Relaxed crystal structures

NiSn2 (Fm-3m), relaxed in r2SCAN:
{"group": "Fm-3m", "cell": {"a": 6.225}, "sites": [["Ni", "4a", 0, 0, 0], ["Sn", "8c", 0.25, 0.25, 0.25]]}

Be2B (Fm-3m), relaxed in r2SCAN:
{"group": "Fm-3m", "cell": {"a": 4.575}, "sites": [["B", "4a", 0, 0, 0], ["Be", "8c", 0.25, 0.25, 0.25]]}

Be2B (Fm-3m), relaxed in PBEsol:
{"group": "Fm-3m", "cell": {"a": 4.553}, "sites": [["B", "4a", 0, 0, 0], ["Be", "8c", 0.25, 0.25, 0.25]]}

ZrH2 (Fm-3m), relaxed in r2SCAN:
{"group": "Fm-3m", "cell": {"a": 4.797}, "sites": [["Zr", "4a", 0, 0, 0], ["H", "8c", 0.25, 0.25, 0.25]]}

VH2 (I4/mmm), relaxed in r2SCAN:
{"group": "I4/mmm", "cell": {"a": 3.085, "c": 4.164}, "sites": [["V", "2a", 0, 0, 0], ["H", "4d", 0, 0.5, 0.25]]}

CoSi2 (Fm-3m), relaxed in r2SCAN:
{"group": "Fm-3m", "cell": {"a": 5.313}, "sites": [["Co", "4a", 0, 0, 0], ["Si", "8c", 0.25, 0.25, 0.25]]}

MoH2 (Fm-3m), relaxed in r2SCAN:
{"group": "Fm-3m", "cell": {"a": 4.394}, "sites": [["Mo", "4a", 0, 0, 0], ["H", "8c", 0.25, 0.25, 0.25]]}

CoAl2 (Fm-3m), relaxed in PBEsol:
{"group": "Fm-3m", "cell": {"a": 5.605}, "sites": [["Co", "4a", 0, 0, 0], ["Al", "8c", 0.25, 0.25, 0.25]]}

NiGa2 (Fm-3m), relaxed in PBEsol:
{"group": "Fm-3m", "cell": {"a": 5.613}, "sites": [["Ni", "4a", 0, 0, 0], ["Ga", "8c", 0.25, 0.25, 0.25]]}

CoGe2 (Fm-3m), relaxed in PBEsol:
{"group": "Fm-3m", "cell": {"a": 5.589}, "sites": [["Co", "4a", 0, 0, 0], ["Ge", "8c", 0.25, 0.25, 0.25]]}
